Relaxed point defects in LiBSe2 (I-42d)

Each is one defect in a periodic cell, named by the atoms that it adds and removes. Nearby atoms may have rearranged, and its site needn't be the most stable one. Unless it was free, the lattice is the bulk crystal's, which may come from another functional.

One Se vacancy (B12Li12Se23, charge +2), loosely relaxed in r2SCAN+rVV10:
47
Lattice="-2.8347 -8.5042 4.3697 -8.5042 2.8347 4.3697 -8.5042 -2.8347 -4.3697" pbc="T T T"
Li -8.524 -2.94 -4.136
B -11.321 -2.815 -2.136
Li -8.622 -5.83 -2.015
Se -7.227 -3.733 -1.332
Se -9.876 -1.715 -1.121
Se -12.767 -3.818 -1.045
Se -4.335 -1.817 -0.965
Se -10.125 -7.662 -0.783
B -14.205 -2.811 0.026
B -8.499 -2.746 0.04
Li -11.403 -5.562 0.073
B -2.824 -2.858 0.085
Li -5.723 0.031 0.144
Se -13.173 -7.084 1.014
Se -7.389 -7.044 1.019
Se -9.527 -4.235 1.041
Se -3.897 -4.293 1.142
Se -15.259 -4.218 1.094
Se -13.086 -1.397 1.105
Se -1.808 -1.491 1.223
Se -7.444 -1.422 1.196
Li -11.349 -8.42 1.995
B -14.178 -5.675 2.112
B -8.486 -5.641 2.126
Li -11.26 -2.855 2.221
B -8.509 0.057 2.222
Li -5.628 -2.83 2.289
B -13.931 -0.39 2.551
Se -15.696 -6.683 3.171
Se -9.892 -6.747 3.203
Se -12.758 -4.669 3.199
Se -7.07 -4.672 3.246
Se -4.235 -6.845 3.307
Se -9.94 -0.992 3.308
Se -7.083 1.129 3.299
B -16.793 -5.268 3.997
Li -14.117 -2.779 4.19
Li -8.471 -2.818 4.219
Li -14.152 -8.438 4.312
B -11.328 -5.7 4.3
B -5.661 -5.736 4.326
Se -12.371 -7.079 5.428
Se -10.287 -4.228 5.35
Se -6.688 -7.109 5.465
Li -8.549 -5.682 6.353
Li -14.182 -5.75 6.531
B -11.385 -2.953 6.52

One Se vacancy (B12Li12Se23, charge -2), relaxed in r2SCAN+rVV10:
47
Lattice="-2.8347 -8.5042 4.3697 -8.5042 2.8347 4.3697 -8.5042 -2.8347 -4.3697" pbc="T T T"
B -11.279 -2.843 -2.222
B -6.003 -2.829 -2.111
Se -9.911 -7.299 -1.315
Se -12.744 -3.873 -1.154
Se -9.848 -1.816 -1.157
Se -4.466 -1.858 -1.087
Se -7.144 -4.063 -0.882
B -8.802 -8.541 -0.083
B -14.172 -2.807 -0.082
Li -11.37 -5.72 -0.014
B -8.597 -2.951 0.041
B -2.944 -2.809 0.007
Li -5.686 -0.041 0.228
Li -5.792 -5.822 0.256
Se -1.82 -1.333 0.899
Se -15.239 -4.244 0.97
Se -3.979 -4.25 1.073
Se -13.254 -1.358 1.063
Se -7.583 -1.449 1.137
Se -7.623 -7.223 1.207
Se -13.116 -7.107 1.184
Se -9.66 -4.283 1.219
Li -9.872 -9.12 1.929
Li -17.006 -2.699 1.938
B -14.237 -5.663 2.125
B -2.883 -5.577 2.178
Li -11.486 -2.777 2.192
Li -5.745 -2.831 2.166
B -8.612 0.044 2.176
B -8.57 -5.735 2.264
Li -5.721 -8.525 2.529
Se -15.761 -6.637 3.219
Se -7.105 1.092 3.195
Se -7.11 -4.653 3.317
Se -12.868 -4.607 3.278
Se -10.011 -1.013 3.286
Se -9.994 -6.776 3.376
Se -4.129 -6.687 3.392
Li -14.269 -8.49 4.161
Li -8.579 -2.819 4.342
B -11.47 -5.693 4.375
B -5.603 -5.655 4.388
Li -18.15 -7.929 4.564
Se -10.41 -4.219 5.406
Se -12.546 -7.072 5.479
Se -6.673 -7.075 5.463
Li -8.515 -5.604 6.254

One Se vacancy (B12Li12Se23, charge +1, atomic moments summing to 0.5 μB), loosely relaxed in r2SCAN+rVV10:
47
Lattice="-2.8347 -8.5042 4.3697 -8.5042 2.8347 4.3697 -8.5042 -2.8347 -4.3697" pbc="T T T"
Li -8.364 -2.921 -3.882
B -11.321 -2.823 -2.17
Li -8.576 -5.743 -2.062
Se -9.818 -1.741 -1.201
Se -7.123 -3.896 -1.114
Se -12.767 -3.827 -1.07
Se -4.336 -1.824 -1.058
Se -10.068 -7.567 -0.87
B -2.864 -2.86 0.04
B -14.196 -2.795 0.002
B -8.484 -2.799 0.001
Li -11.413 -5.575 0.058
Li -5.703 -0.017 0.058
Se -13.184 -7.081 1.057
Se -7.413 -7.089 1.097
Se -3.898 -4.29 1.149
Se -15.256 -4.223 1.077
Se -9.545 -4.233 1.065
Se -13.128 -1.373 1.052
Se -1.825 -1.487 1.166
Se -7.47 -1.417 1.163
Li -11.229 -8.448 1.808
B -14.188 -5.649 2.135
B -8.502 -5.645 2.153
Li -11.34 -2.816 2.154
Li -5.648 -2.819 2.231
B -8.538 0.042 2.207
B -14.124 -0.135 2.292
Se -9.917 -6.751 3.214
Se -15.681 -6.692 3.222
Se -7.064 -4.659 3.248
Se -12.766 -4.639 3.223
Se -9.961 -1.021 3.292
Se -7.133 1.104 3.312
Se -4.175 -6.826 3.38
B -16.809 -5.33 4.089
Li -14.138 -8.495 4.268
B -11.345 -5.701 4.313
B -5.662 -5.725 4.345
Li -14.121 -2.813 4.309
Li -8.486 -2.825 4.254
Se -12.405 -7.084 5.424
Se -10.286 -4.248 5.385
Se -6.708 -7.104 5.462
Li -8.552 -5.698 6.468
B -11.36 -2.929 6.543
Li -14.148 -5.748 6.625

One Se vacancy (B12Li12Se23, charge -1, atomic moments summing to 0.6 μB), loosely relaxed in r2SCAN+rVV10:
47
Lattice="-2.8347 -8.5042 4.3697 -8.5042 2.8347 4.3697 -8.5042 -2.8347 -4.3697" pbc="T T T"
B -11.272 -2.851 -2.204
B -5.902 -2.846 -2.154
Se -9.952 -7.338 -1.2
Se -9.827 -1.806 -1.162
Se -12.719 -3.869 -1.094
Se -4.472 -1.806 -1.107
Se -7.151 -4.017 -0.989
B -14.186 -2.812 -0.069
B -8.708 -8.499 -0.025
B -8.566 -2.927 0.029
B -2.962 -2.803 -0.001
Li -11.395 -5.716 0.076
Li -5.752 -5.761 0.163
Li -5.696 -0.026 0.277
Se -1.831 -1.361 0.922
Se -15.262 -4.26 0.973
Se -13.245 -1.343 1.044
Se -3.983 -4.231 1.1
Se -7.575 -7.191 1.172
Se -13.146 -7.13 1.222
Se -9.613 -4.282 1.202
Se -7.564 -1.46 1.158
Li -10.096 -9.054 2.015
Li -17.047 -2.767 1.978
B -14.264 -5.67 2.14
Li -11.461 -2.796 2.147
B -2.886 -5.593 2.192
B -8.615 0.041 2.177
B -8.539 -5.727 2.258
Li -5.721 -2.811 2.261
Li -5.694 -8.517 2.469
Se -7.104 1.082 3.187
Se -15.784 -6.672 3.25
Se -7.082 -4.669 3.32
Se -12.866 -4.615 3.255
Se -10.041 -1.007 3.271
Se -9.969 -6.765 3.365
Se -4.119 -6.721 3.404
Li -14.222 -8.485 4.137
Li -8.581 -2.83 4.24
B -11.457 -5.686 4.361
B -5.599 -5.683 4.4
Li -18.329 -7.975 4.477
Se -10.403 -4.201 5.397
Se -12.524 -7.071 5.463
Se -6.661 -7.097 5.475
Li -8.515 -5.62 6.199

One B vacancy (B11Li12Se24, charge -3), loosely relaxed in r2SCAN+rVV10:
47
Lattice="-2.8347 -8.5042 4.3697 -8.5042 2.8347 4.3697 -8.5042 -2.8347 -4.3697" pbc="T T T"
Li -8.533 -2.81 -3.811
B -11.546 -2.84 -2.22
Li -8.653 -5.293 -1.491
Se -10.171 -1.978 -1.081
Se -4.118 -1.857 -1.085
Se -9.919 -7.48 -1.042
Se -6.816 -3.785 -0.987
Li -5.712 -0.161 -0.066
B -14.245 -2.802 -0.034
Li -11.449 -5.638 0.052
Se -9.424 -4.51 0.937
Se -13.028 -1.396 0.907
Se -7.644 -1.155 0.987
Se -7.392 -7.174 1.134
Se -3.863 -4.339 1.123
Se -9.439 -9.901 1.243
Se -13.147 -7.159 1.189
Se -15.291 -4.146 1.182
Se -1.875 -1.513 1.219
Li -10.833 -2.6 1.436
Li -6.065 -2.958 1.475
B -14.181 -5.62 2.14
B -8.544 -5.775 2.181
B -13.988 -0.11 2.176
B -8.482 0.193 2.191
Li -5.645 -8.464 2.363
Li -11.215 -8.868 2.875
Se -12.664 -4.565 3.096
Se -4.524 -1.107 3.128
Se -15.622 -6.699 3.223
Se -7.049 -4.639 3.197
Se -9.879 -1.016 3.225
Se -9.895 -6.754 3.388
Se -4.165 -6.759 3.395
Se -7.193 1.23 3.424
Li -14.094 -8.452 4.108
Li -14.128 -2.892 4.233
B -11.343 -5.621 4.312
Li -8.431 -2.784 4.261
B -16.991 -5.698 4.401
B -5.669 -5.674 4.36
B -11.283 -0.103 4.402
Se -6.821 -7.143 5.277
Se -10.265 -4.219 5.416
Se -12.462 -6.931 5.453
Li -8.534 -5.723 6.487
B -11.297 -2.871 6.597

One B vacancy (B11Li12Se24, charge -2, atomic moments summing to 0.7 μB), loosely relaxed in r2SCAN+rVV10:
47
Lattice="-2.8347 -8.5042 4.3697 -8.5042 2.8347 4.3697 -8.5042 -2.8347 -4.3697" pbc="T T T"
Li -8.54 -2.801 -3.874
B -11.556 -2.891 -2.205
Li -8.572 -5.409 -1.655
Se -4.127 -1.878 -1.095
Se -9.913 -7.49 -1.021
Se -6.851 -3.824 -0.954
Se -10.186 -2.047 -1.029
Li -11.5 -5.704 -0.044
B -14.263 -2.817 -0.031
B -8.489 -8.528 0.069
Se -13.071 -1.394 0.915
Se -7.604 -1.091 0.911
Se -9.521 -4.487 0.97
Se -7.36 -7.15 1.136
Se -3.833 -4.337 1.118
Se -13.145 -7.171 1.211
Se -15.295 -4.168 1.181
Se -1.867 -1.512 1.196
Se -9.468 -9.894 1.276
Li -5.979 -2.867 1.462
Li -11.036 -2.672 1.613
B -8.425 -5.709 2.168
B -14.177 -5.621 2.161
B -14.033 -0.119 2.198
B -8.473 0.208 2.152
Li -5.626 -8.485 2.34
Li -11.252 -8.878 2.871
Se -12.664 -4.547 3.111
Se -4.546 -1.135 3.129
Se -7.023 -4.58 3.2
Se -9.867 -1.022 3.178
Se -15.598 -6.683 3.286
Se -9.915 -6.678 3.259
Se -4.178 -6.761 3.391
Se -7.202 1.207 3.42
Li -8.488 -8.6 4.2
Li -14.102 -8.484 4.157
B -11.324 -5.587 4.315
Li -14.096 -2.879 4.254
Li -8.452 -2.775 4.292
B -5.671 -5.672 4.367
B -11.265 -0.109 4.376
Se -6.832 -7.115 5.328
Se -12.448 -6.929 5.416
Se -10.235 -4.233 5.444
Li -8.508 -5.702 6.606
B -11.286 -2.876 6.604

One interstitial Se atom (B12Li12Se25, charge -2), loosely relaxed in r2SCAN+rVV10:
49
Lattice="-2.8347 -8.5042 4.3697 -8.5042 2.8347 4.3697 -8.5042 -2.8347 -4.3697" pbc="T T T"
Li -8.536 -3.018 -3.837
B -5.504 -2.841 -2.04
B -11.438 -2.602 -2.013
Li -8.585 -5.844 -1.867
Se -9.713 -1.654 -1.306
Se -7.003 -3.929 -1.142
Se -12.838 -3.66 -0.887
Se -4.08 -1.922 -0.848
Se -9.998 -7.615 -0.702
Li -11.301 -5.545 -0.342
B -8.347 -2.774 -0.12
Li -11.202 -0.086 -0.046
B -14.402 -2.75 0.098
B -2.839 -2.951 0.592
Se -7.239 -1.364 0.9
Se -13.123 -6.988 1.049
Se -9.381 -4.258 0.959
Se -13.226 -1.334 1.01
Se -7.283 -7.116 1.197
Se -15.253 -4.266 1.203
Se -9.358 -9.916 1.29
Li -11.518 -3.069 1.459
Se -4.035 -4.295 1.551
Se -1.995 -1.368 1.595
B -8.519 -0.06 1.815
Li -11.202 -8.299 1.86
Se -10.233 -1.063 1.982
B -14.095 -5.583 2.225
B -8.379 -5.64 2.153
B -2.874 -5.785 2.415
Li -5.75 -2.673 2.489
Se -9.872 -6.592 3.185
Se -12.642 -4.463 3.196
Se -7.11 -4.571 3.346
Se -7.311 1.02 3.258
Se -15.473 -6.687 3.358
Se -4.258 -6.875 3.52
Li -9.278 -2.89 3.517
Li -8.348 -8.444 4.091
B -11.234 -5.512 4.32
B -5.699 -5.65 4.446
Li -14.069 -2.798 4.419
B -16.854 -5.709 4.51
Se -9.573 -0.928 4.835
Se -12.287 -6.983 5.191
Se -10.241 -4.191 5.54
Se -6.833 -6.947 5.577
Li -14.017 -5.897 6.648
Li -8.603 -5.636 6.85

One interstitial Se atom (B12Li12Se25, charge -1, atomic moments summing to 0.6 μB), loosely relaxed in r2SCAN+rVV10:
49
Lattice="-2.8347 -8.5042 4.3697 -8.5042 2.8347 4.3697 -8.5042 -2.8347 -4.3697" pbc="T T T"
Li -8.517 -3 -4.005
B -5.552 -2.834 -2.092
Li -8.561 -5.727 -2.037
B -11.421 -2.607 -1.999
Se -7.017 -3.921 -1.163
Se -9.788 -1.646 -1.144
Se -4.073 -1.903 -0.97
Se -9.92 -7.545 -0.866
Se -12.769 -3.695 -0.865
Li -11.35 -5.65 -0.212
B -8.339 -2.794 -0.095
Li -5.597 -5.614 0.1
B -14.333 -2.784 0.089
Li -11.255 -0.023 0.122
B -2.977 -2.859 0.554
Se -7.153 -1.364 0.835
Se -9.377 -4.296 0.938
Se -13.201 -1.36 1.048
Se -13.127 -7.028 1.09
Se -15.277 -4.303 1.12
Se -9.43 -9.922 1.211
Se -7.316 -7.144 1.202
Li -11.493 -3.103 1.513
Se -1.985 -1.297 1.48
Se -4.096 -4.21 1.587
B -8.357 -0.041 1.817
Li -11.269 -8.388 2.023
B -8.403 -5.663 2.153
B -14.134 -5.608 2.214
Se -10.002 -1.146 2.176
B -2.893 -5.72 2.391
Li -5.83 -2.621 2.628
Se -9.91 -6.595 3.181
Se -12.707 -4.476 3.208
Se -7.221 1.005 3.248
Se -7.113 -4.614 3.346
Se -15.488 -6.704 3.363
Se -4.239 -6.827 3.52
Li -9.066 -3.02 3.706
Li -8.295 -8.402 4.001
B -11.285 -5.525 4.305
B -16.893 -5.705 4.472
B -5.701 -5.667 4.471
Se -9.727 -0.912 4.688
Se -12.261 -7.012 5.25
Se -10.309 -4.195 5.533
Se -6.833 -6.968 5.588
Li -13.988 -5.823 6.635
Li -8.599 -5.598 6.775

One interstitial B atom (B13Li12Se24, charge +3), loosely relaxed in r2SCAN+rVV10:
49
Lattice="-2.8347 -8.5042 4.3697 -8.5042 2.8347 4.3697 -8.5042 -2.8347 -4.3697" pbc="T T T"
B -11.292 -2.816 -2.105
Li -8.593 -5.881 -2.031
Se -9.882 -1.732 -1.06
Se -4.203 -1.581 -1.149
Se -10.156 -7.61 -1.049
Se -12.698 -3.861 -1.006
Se -6.999 -3.723 -1.003
B -5.273 -3.043 -0.292
B -14.157 -2.827 0.007
B -2.695 -2.631 -0.005
Li -11.389 -5.682 0.112
B -8.598 -2.734 0.137
Li -5.771 0.101 0.21
Se -7.545 -6.982 0.924
Se -4.071 -3.951 0.891
Se -9.558 -9.894 1.067
Se -13.163 -7.139 1.061
Se -9.568 -4.252 1.084
Se -15.198 -4.209 1.147
Se -13.062 -1.424 1.086
Se -7.46 -1.453 1.246
Se -1.684 -1.37 1.218
B -14.129 0.03 1.937
Li -11.361 -8.469 2.181
B -14.179 -5.703 2.164
B -8.523 -5.662 2.185
Li -11.297 -2.831 2.264
B -8.47 0.004 2.276
Li -5.764 -2.757 2.583
Se -4.462 -6.854 3.134
Se -9.899 -6.772 3.247
Se -15.636 -6.703 3.248
Se -12.719 -4.729 3.278
Se -7.127 -4.671 3.309
Se -7.041 1.075 3.285
Se -9.914 -0.995 3.368
Li -14.188 -2.967 4.109
Li -14.176 -8.484 4.253
B -17.033 -5.661 4.319
B -11.312 -5.806 4.372
B -5.724 -5.731 4.396
Li -8.48 -2.827 4.478
Se -12.35 -7.2 5.445
Se -10.305 -4.327 5.448
Se -6.695 -7.132 5.526
Li -14.084 -5.509 5.776
Li -8.451 -5.697 6.507
B -11.237 -3.405 6.896
Li -11.364 -5.689 8.655

Se in place of one Li atom (B12Li11Se25, charge +1), loosely relaxed in r2SCAN+rVV10:
48
Lattice="-2.8347 -8.5042 4.3697 -8.5042 2.8347 4.3697 -8.5042 -2.8347 -4.3697" pbc="T T T"
B -11.354 -2.83 -2.148
Se -9.871 -7.378 -1.168
Se -7.189 -3.905 -1.205
Se -12.702 -3.972 -1.098
Se -4.339 -1.838 -1.139
Se -10.009 -1.823 -0.957
B -14.138 -2.958 -0.027
B -8.525 -2.885 -0.003
Li -11.295 -5.709 0.09
Li -11.351 0.013 0.111
Li -5.662 -0.021 0.067
Se -11.587 -10.861 0.155
Se -3.892 -4.275 1.043
Se -13.177 -1.435 1.043
Se -1.885 -1.41 0.989
Se -7.392 -7.032 1.073
Se -15.153 -4.358 1.079
Se -9.516 -4.282 1.143
Se -7.455 -1.466 1.073
Se -9.481 -9.703 1.173
Se -13.066 -7.151 1.184
Li -16.972 -2.822 1.838
Li -11.355 -2.852 2.08
B -14.238 -0.05 2.124
B -14.113 -5.712 2.227
B -8.453 -5.672 2.214
Li -5.656 -2.832 2.151
B -8.478 -0.04 2.183
Li -11.386 -8.516 2.493
Se -4.351 -6.585 3.169
Se -9.954 -1.078 3.221
Se -15.562 -6.72 3.311
Se -9.849 -6.703 3.341
Se -12.711 -4.635 3.292
Se -7.031 -4.607 3.285
Se -7.07 0.913 3.34
Li -14.192 -2.806 4.2
B -16.93 -5.568 4.299
Li -8.498 -2.839 4.311
B -11.392 -0.062 4.259
B -11.286 -5.666 4.394
B -5.701 -5.628 4.475
Se -12.332 -7.097 5.466
Se -6.731 -7.082 5.507
Se -10.23 -4.257 5.483
Li -14.21 -5.773 6.482
B -11.228 -2.779 6.476
Li -8.541 -5.717 6.695

Se in place of one Li atom (B12Li11Se25, charge +3), loosely relaxed in r2SCAN+rVV10:
48
Lattice="-2.8347 -8.5042 4.3697 -8.5042 2.8347 4.3697 -8.5042 -2.8347 -4.3697" pbc="T T T"
B -11.267 -2.728 -2.195
Se -12.663 -3.906 -1.181
Se -4.281 -1.807 -1.212
Se -9.947 -7.392 -1.099
Se -7.115 -3.979 -1.072
Se -9.89 -1.752 -1.071
B -14.037 -2.927 0.045
B -8.525 -2.893 -0.009
Li -11.351 -5.653 0.073
Li -11.345 0.014 0.102
Li -5.76 -5.659 0.235
Se -3.823 -4.124 1.03
Se -7.435 -1.459 1.005
Se -1.716 -1.369 1.012
Se -9.632 -9.97 1.058
Se -15.139 -4.296 1.085
Se -9.607 -4.224 1.143
Se -13.087 -1.459 1.091
Se -13.109 -7.078 1.158
Se -7.635 -7.148 1.188
Li -16.937 -2.887 2.098
B -8.607 -5.643 2.232
B -2.825 -5.518 2.153
Li -5.682 -2.807 2.174
B -14.213 -0.151 2.176
B -8.429 -0.131 2.176
Li -11.347 -8.467 2.251
B -14.14 -5.662 2.261
Li -11.385 -2.868 2.288
Se -4.442 -6.489 3.074
Se -6.873 0.87 3.14
Se -15.592 -6.701 3.322
Se -7.125 -4.587 3.258
Se -9.854 -1.099 3.291
Se -9.964 -6.692 3.4
Se -12.812 -4.604 3.456
B -11.287 0.022 4.211
Li -8.468 -8.518 4.328
B -17.071 -5.665 4.304
B -5.723 -5.577 4.438
B -11.362 -5.663 4.469
Li -8.47 -2.856 4.506
Se -6.679 -7.101 5.403
Se -12.32 -7.067 5.67
Se -10.338 -4.304 5.679
Li -14.31 -5.667 6.384
Li -8.33 -5.667 6.49
Se -11.369 -5.655 8.152

Se in place of one Li atom (B12Li11Se25, charge -1), relaxed in r2SCAN+rVV10:
48
Lattice="-2.8347 -8.5042 4.3697 -8.5042 2.8347 4.3697 -8.5042 -2.8347 -4.3697" pbc="T T T"
Li -8.369 -5.522 -2.168
B -5.676 -2.766 -2.183
B -11.462 -2.729 -2.098
Se -9.811 -7.464 -1.144
Se -9.92 -1.771 -1.113
Se -4.269 -1.727 -1.055
Se -12.8 -3.819 -0.982
Se -6.975 -3.837 -0.947
Li -11.259 -5.663 -0.19
B -8.519 -2.852 -0.011
B -2.963 -2.887 0.048
B -14.228 -2.768 -0.003
Li -11.338 -0.002 0.006
Li -5.731 0.052 0.111
Se -9.504 -9.957 0.953
Se -13.114 -6.979 0.998
Se -7.39 -7.091 1.142
Se -3.954 -4.356 1.097
Se -9.556 -4.281 1.062
Se -15.268 -4.18 1.085
Se -13.157 -1.386 1.115
Se -7.533 -1.427 1.092
Se -2.139 -1.635 1.535
Li -11.359 -8.584 1.897
B -14.14 -5.583 2.123
Li -11.296 -2.772 2.124
B -8.525 0.048 2.123
B -8.49 -5.68 2.177
Li -5.687 -2.813 2.158
Li -5.515 -8.486 2.371
Se -6.877 1.031 2.971
Se -9.944 -6.751 3.211
Se -12.708 -4.569 3.206
Se -15.488 -6.663 3.26
Se -7.114 -4.595 3.276
Se -9.946 -0.953 3.297
Se -4.144 -6.678 3.412
B -11.33 -5.669 4.306
B -5.627 -5.605 4.32
Li -14.179 -2.91 4.335
Li -8.537 -2.762 4.324
B -16.915 -5.669 4.388
Se -8.72 1.731 4.705
Se -12.402 -7.053 5.402
Se -6.713 -7.013 5.44
Se -10.287 -4.243 5.411
Li -8.454 -5.492 6.526
B -11.304 -2.843 6.575

Se in place of one Li atom (B12Li11Se25, charge -3), relaxed in r2SCAN+rVV10:
48
Lattice="-2.8347 -8.5042 4.3697 -8.5042 2.8347 4.3697 -8.5042 -2.8347 -4.3697" pbc="T T T"
B -11.445 -2.864 -2.206
B -5.645 -2.774 -2.107
Se -9.942 -1.809 -1.311
Se -7.075 -3.944 -1.135
Se -9.971 -7.432 -1.032
Se -4.156 -1.862 -0.996
Se -12.562 -3.964 -0.853
B -8.644 -2.947 -0.199
B -14.114 -2.906 -0.049
Li -5.708 -5.614 0.05
B -2.86 -2.951 0.097
B -8.521 -8.334 0.211
Li -11.323 -5.892 0.344
Se -7.622 -1.588 0.853
Li -11.554 -9.707 0.95
Se -9.654 -4.225 1.046
Se -13.184 -1.297 0.989
Se -15.272 -4.161 1.113
Se -7.42 -6.885 1.197
Se -3.97 -4.274 1.188
Li -16.538 -1.944 1.17
Se -1.917 -1.537 1.213
Se -13.287 -7.097 1.296
Se -9.307 -9.432 1.788
B -8.544 -0.133 2.022
Li -11.424 -2.765 2.123
B -8.559 -5.522 2.223
Li -5.74 -2.574 2.2
B -2.938 -5.661 2.324
B -14.298 -5.578 2.282
Se -6.61 0.374 2.583
Se -10.049 -6.595 3.221
Se -4.504 -6.589 3.321
Se -12.854 -4.546 3.32
Se -9.878 -1.116 3.321
Se -15.736 -6.594 3.384
Se -7.237 -4.409 3.377
Se -19.066 -8.609 4.093
Li -14.161 -8.434 4.1
Li -8.62 -8.509 4.153
B -11.42 -5.619 4.386
B -5.853 -5.534 4.418
Li -8.601 -2.764 4.656
Se -12.455 -7.115 5.448
Se -6.875 -7.057 5.459
Se -10.429 -4.187 5.465
Li -8.825 -5.648 6.83
Li -12.776 -6.184 7.73

Se in place of one Li atom (B12Li11Se25, charge +2, atomic moments summing to 0.7 μB), loosely relaxed in r2SCAN+rVV10:
48
Lattice="-2.8347 -8.5042 4.3697 -8.5042 2.8347 4.3697 -8.5042 -2.8347 -4.3697" pbc="T T T"
B -11.342 -2.738 -2.138
Se -4.246 -1.806 -1.159
Se -9.947 -7.433 -1.069
Se -12.705 -3.909 -1.107
Se -7.094 -3.906 -1.118
Se -9.894 -1.769 -1.098
B -8.493 -8.469 -0.016
Li -5.681 -5.643 0.011
B -14.113 -2.901 0.046
B -8.494 -2.861 -0.02
Li -11.331 -5.676 0.111
Se -7.423 -1.428 1.03
Se -9.525 -9.842 1.149
Se -7.498 -7.049 1.104
Se -15.179 -4.288 1.1
Se -9.544 -4.222 1.112
Se -3.842 -4.215 1.074
Se -1.824 -1.457 1.12
Se -13.12 -1.421 1.067
Se -13.115 -7.096 1.162
B -8.488 -0.058 2.13
B -14.144 -5.66 2.238
B -8.508 -5.623 2.208
Li -16.934 -2.902 2.2
Li -11.356 -2.846 2.178
Li -5.664 -2.81 2.15
B -14.183 -0.043 2.16
Li -11.329 -8.444 2.293
Se -4.429 -6.595 3.156
Se -6.997 0.922 3.222
Se -15.574 -6.689 3.325
Se -9.895 -6.669 3.328
Se -12.75 -4.611 3.341
Se -7.074 -4.569 3.273
Se -9.879 -1.088 3.258
B -11.327 -0.054 4.243
Li -14.18 -8.515 4.35
Li -8.478 -8.503 4.306
B -11.323 -5.663 4.408
Li -8.507 -2.861 4.445
B -5.727 -5.604 4.455
Se -12.362 -7.133 5.435
Se -6.738 -7.079 5.474
Se -10.287 -4.288 5.569
Li -14.236 -5.724 6.34
Li -8.452 -5.651 6.634
B -11.296 -2.802 6.553
Se -11.622 -5.777 8.502

Se in place of one Li atom (B12Li11Se25, charge -2, atomic moments summing to 0.6 μB), loosely relaxed in r2SCAN+rVV10:
48
Lattice="-2.8347 -8.5042 4.3697 -8.5042 2.8347 4.3697 -8.5042 -2.8347 -4.3697" pbc="T T T"
B -11.435 -2.876 -2.197
B -5.62 -2.794 -2.089
Se -9.948 -1.826 -1.241
Se -7.039 -3.936 -1.067
Se -9.971 -7.427 -1.044
Se -12.66 -3.996 -0.966
Se -4.141 -1.836 -1.043
B -14.132 -2.92 -0.057
B -8.591 -2.928 -0.126
Li -5.705 -5.664 0.105
B -2.849 -2.922 0.063
B -8.53 -8.351 0.181
Li -11.344 -5.839 0.279
Se -7.574 -1.528 0.924
Li -11.698 -9.62 0.985
Se -13.166 -1.346 1.003
Se -15.283 -4.18 1.096
Se -9.64 -4.218 1.065
Se -7.452 -6.933 1.217
Se -3.945 -4.256 1.151
Se -1.881 -1.512 1.179
Se -13.28 -7.105 1.252
Li -16.5 -1.949 1.255
Se -9.361 -9.502 1.712
B -8.578 -0.127 2.046
B -8.588 -5.561 2.232
Li -11.42 -2.793 2.167
Li -5.747 -2.77 2.182
B -14.293 -5.595 2.262
B -2.924 -5.646 2.292
Se -6.77 0.619 2.718
Se -10.076 -6.624 3.221
Se -4.516 -6.591 3.241
Se -12.865 -4.561 3.311
Se -9.897 -1.117 3.315
Se -15.718 -6.607 3.375
Se -7.26 -4.462 3.394
Se -18.901 -8.555 4.134
Li -8.607 -8.5 4.117
Li -14.184 -8.452 4.151
B -11.438 -5.637 4.378
B -5.85 -5.574 4.417
Li -8.604 -2.77 4.622
Se -10.431 -4.188 5.437
Se -12.477 -7.106 5.472
Se -6.866 -7.08 5.478
Li -8.716 -5.513 6.715
Li -12.674 -6.133 7.746

Se in place of one B atom (B11Li12Se25, charge +1), loosely relaxed in r2SCAN+rVV10:
48
Lattice="-2.8347 -8.5042 4.3697 -8.5042 2.8347 4.3697 -8.5042 -2.8347 -4.3697" pbc="T T T"
B -11.475 -2.714 -2.344
Se -10.172 -1.421 -1.474
Se -6.762 -4.21 -1.177
Se -12.761 -3.801 -1.181
Se -4.191 -1.9 -1.067
Se -9.874 -7.547 -1.036
Li -11.438 -5.727 -0.343
Se -8.506 -2.789 -0.086
Li -11.379 -11.251 0.047
B -14.099 -2.822 0.015
Li -5.584 -5.799 0.411
Se -13.218 -7 0.942
Se -15.183 -4.232 1.076
Se -12.924 -1.502 1.071
Se -1.803 -1.324 1.102
Se -9.458 -10.056 1.152
Se -7.515 -7.181 1.18
Se -9.857 -4.513 1.219
Se -3.8 -4.21 1.192
Se -7.23 -1.125 1.311
Li -11.308 -8.401 1.709
Li -17.037 -2.883 2.071
B -8.629 -5.786 2.222
B -14.188 -5.654 2.182
B -13.992 -0.15 2.16
Li -5.702 -8.515 2.336
Li -5.645 -2.842 2.264
B -8.45 0.134 2.346
Li -11.323 -2.851 2.517
Se -7.193 -4.615 3.145
Se -15.576 -6.769 3.249
Se -10.07 -6.803 3.295
Se -4.28 -6.685 3.257
Se -12.838 -4.655 3.37
Se -9.794 -1.028 3.409
Se -7.04 1.163 3.44
Li -8.521 -8.573 3.993
B -5.764 -5.619 4.259
B -16.963 -5.782 4.401
B -11.403 -5.702 4.424
B -11.253 -0.007 4.428
Li -14.141 -8.386 4.464
Li -8.444 -2.875 4.461
Se -6.882 -7.073 5.221
Se -10.307 -4.266 5.437
Se -12.398 -7.045 5.619
Li -8.517 -5.672 6.513
B -11.293 -2.857 6.58
